Relaxed structures from a DFT study of a free-standing (101) film of 8 cation layers cut from polar orthorhombic (Pca21) ZrO2; polar axis c, in-plane lattice relaxed, with areas as cut, with 1 × (OH⁻ added on the positive face and H⁺ added on the negative face) per 37 Å² cell

They can include metastable forms, forms that only their symmetry keeps from distorting, and reference structures, such as a clean host or a free molecule. Many lattices were held, and may come from another functional. Learned potentials proposed many of the starting structures, and made any amorphous part.

A film (2 H, 33 O and 16 Zr atoms), relaxed in r2SCAN+rVV10:
51
Lattice="5.0622 0 0 0 7.3253 0 0 0 29" pbc="T T F"
H 4.075 1.51 6.997
O 1.782 6.014 7.294
O 4.397 1.073 7.79
O 2.018 2.333 8.036
Zr 1.262 0.39 8.323
Zr 1.215 4.349 8.26
O 4.361 3.944 8.439
O 0.499 6.12 9.454
Zr 3.659 2.305 9.647
O 2.743 0.193 9.833
O 2.249 4.057 9.974
O 0.387 1.429 10.101
Zr 3.789 5.616 10.256
O 4.614 3.951 11.065
Zr 1.359 0.322 11.632
O 2.766 2.041 11.645
O 2.32 5.647 11.882
O 4.622 6.685 11.898
Zr 1.356 3.687 11.968
O 0.434 1.972 12.77
O 2.295 0.183 13.56
Zr 3.693 5.727 13.556
Zr 3.703 1.8 13.708
O 2.729 3.693 13.689
O 0.385 4.685 13.658
O 4.636 0.079 14.566
Zr 1.341 3.812 15.364
O 2.704 5.604 15.409
O 2.315 1.81 15.519
O 4.672 2.742 15.451
Zr 1.326 7.257 15.575
O 0.353 5.487 16.344
Zr 3.697 1.939 17.145
O 2.345 3.712 17.222
O 0.348 0.828 17.297
Zr 3.687 5.335 17.389
O 2.723 7.239 17.364
O 4.701 3.578 18.164
Zr 1.357 0.002 19.003
O 2.662 1.83 19.051
O 4.669 6.254 19.127
O 2.314 5.336 19.184
Zr 1.275 3.507 19.377
O 0.307 1.64 20.011
Zr 3.726 5.436 20.785
Zr 3.608 1.581 20.874
O 0.316 4.4 20.905
O 2.351 7.287 20.869
O 2.868 3.444 21.117
O 4.547 7.118 21.946
H 0.453 7.105 22.003

A film (2 H, 33 O and 16 Zr atoms), relaxed in r2SCAN+rVV10:
51
Lattice="5.0622 0 0 0 7.3253 0 0 0 30" pbc="T T F"
H 4.718 0.448 7.015
O 0.332 0.378 7.684
O 2.6 5.765 8.983
O 2.303 2.152 9.143
Zr 1.449 0.204 9.285
Zr 1.384 4.086 9.255
O 4.571 3.565 9.427
O 0.4 5.942 10.126
Zr 3.705 2.25 10.813
O 0.383 1.21 10.893
O 2.797 0.192 10.966
O 2.229 3.943 11.011
Zr 3.721 5.588 11.019
O 4.596 3.938 12.013
Zr 1.353 0.293 12.635
O 2.723 2.056 12.717
O 2.303 5.638 12.823
O 4.665 6.601 12.78
Zr 1.314 3.72 12.983
O 0.366 1.95 13.662
O 2.305 0.172 14.544
Zr 3.695 5.731 14.459
Zr 3.69 1.803 14.708
O 2.718 3.706 14.688
O 0.37 4.672 14.656
O 4.67 0.063 15.488
O 4.697 2.725 16.426
Zr 1.358 3.823 16.36
O 2.73 5.613 16.375
O 2.326 1.804 16.505
Zr 1.337 7.246 16.548
O 0.378 5.493 17.335
Zr 3.715 1.94 18.128
O 2.368 3.715 18.201
O 0.355 0.818 18.27
O 2.736 7.241 18.345
Zr 3.699 5.344 18.358
O 4.723 3.578 19.134
Zr 1.369 0.001 19.98
O 2.673 1.833 20.03
O 4.682 6.254 20.106
O 2.329 5.336 20.16
Zr 1.288 3.509 20.357
O 0.316 1.64 20.985
Zr 3.739 5.437 21.761
O 2.363 7.287 21.845
Zr 3.62 1.581 21.852
O 0.329 4.4 21.882
O 2.881 3.445 22.099
O 4.558 7.118 22.927
H 0.463 7.104 22.985

A film (2 H, 33 O and 16 Zr atoms), relaxed in r2SCAN+rVV10 with the lattice free:
51
Lattice="5.0977 0.042 0 0.0608 7.1303 0 0 0 29.1" pbc="T T F"
H 4.012 1.551 7.003
O 1.764 5.896 7.238
O 4.434 1.158 7.772
O 2.044 2.332 7.948
Zr 1.245 0.443 8.295
Zr 1.221 4.269 8.253
O 4.377 3.99 8.489
O 0.583 6.013 9.501
Zr 3.681 2.286 9.659
O 2.774 0.24 9.769
O 2.274 3.964 9.959
O 0.424 1.482 10.081
Zr 3.862 5.515 10.225
O 4.641 3.893 11.115
Zr 1.343 0.313 11.62
O 2.793 1.99 11.642
O 2.38 5.526 11.849
O 4.671 6.595 11.904
Zr 1.382 3.607 11.962
O 0.456 1.915 12.78
Zr 3.749 5.581 13.547
O 2.301 0.182 13.566
Zr 3.753 1.754 13.705
O 2.774 3.613 13.677
O 0.448 4.58 13.671
O 4.664 0.084 14.594
Zr 1.386 3.699 15.379
O 2.785 5.459 15.426
O 2.367 1.766 15.526
O 4.729 2.697 15.471
Zr 1.39 7.065 15.593
O 0.422 5.324 16.387
Zr 3.737 1.888 17.172
O 2.405 3.617 17.247
O 0.383 0.794 17.34
Zr 3.783 5.202 17.42
O 2.812 7.064 17.399
O 4.774 3.484 18.213
O 2.724 1.796 19.117
Zr 1.444 7.121 19.058
O 2.416 5.187 19.231
O 4.778 6.101 19.18
Zr 1.304 3.416 19.427
O 0.352 1.57 20.078
Zr 3.681 1.546 20.943
Zr 3.807 5.294 20.854
O 2.457 7.082 20.947
O 0.386 4.245 20.988
O 2.94 3.379 21.234
O 4.659 6.943 22.04
H 0.529 6.874 22.097
